Relaxed structures from a DFT study of the aqueous cleavage of the Ga-O bond of Ga(OH)F(H2O)-OGa(OH)2(H2O) (a cluster model of Ga2O3) by OH⁻; 3 further explicit waters, hydrolysis

They can include metastable forms and fragments. Learned potentials proposed many of the starting structures.

The reactants' complex (1 F, 2 Ga, 14 H and 10 O atoms, charge -1, singlet), relaxed in B3LYP-D4 in a continuum of water:
27
pbc="F F F"
O -1.238 1.749 0.302
Ga 0.368 1.926 -0.598
O 1.317 3.265 0.234
O 0.065 2.026 -2.428
O 1.364 0.281 -0.429
Ga 0.941 -1.251 -1.468
O -0.397 -0.747 -2.626
O 0.415 -2.676 -0.426
F 2.501 -1.654 -2.337
O -0.794 0.358 2.517
O -1.666 -1.972 1.196
O 1.815 -0.247 2.135
O -2.588 -0.411 -0.946
H -1.799 1.082 -0.154
H 2.186 3.392 -0.173
H 0.866 2.282 -2.911
H -1.191 0.772 3.297
H -0.293 0.218 -2.788
H -0.989 0.962 1.738
H 1.165 -3.115 0.004
H 0.884 -0.053 2.414
H -1.366 -1.22 1.75
H -0.868 -2.251 0.681
H 1.597 0.06 0.519
H 1.931 -1.198 2.285
H -2.363 -1.002 -0.19
H -1.862 -0.577 -1.596

The products' complex (1 F, 2 Ga, 14 H and 10 O atoms, charge -1, singlet), relaxed in B3LYP-D4 in a continuum of water:
27
pbc="F F F"
O 1.15 -0.443 1.325
Ga 0.23 -1.936 0.488
O -1.277 -2.163 1.557
O 1.537 -3.229 0.587
O -0.293 -1.59 -1.24
Ga 1.708 1.375 -1.659
O 1.359 -0.003 -2.82
O 0.192 2.182 -0.924
F 2.625 2.66 -2.595
O -2.689 0.1 1.399
O -0.402 1.63 1.672
O 2.754 0.84 -0.199
O -2.049 0.607 -1.277
H 0.528 0.321 1.562
H -1.042 -2.396 2.469
H 1.349 -3.972 -0.006
H -2.392 0.496 -0.365
H 0.819 -0.666 -2.328
H 0.083 3.098 -1.222
H -0.985 -0.891 -1.27
H -3.536 0.062 1.866
H -1.298 1.225 1.64
H -0.224 1.934 0.744
H 1.861 0.003 0.733
H 3.521 0.319 -0.482
H -2.244 -0.786 1.528
H -1.284 1.224 -1.183
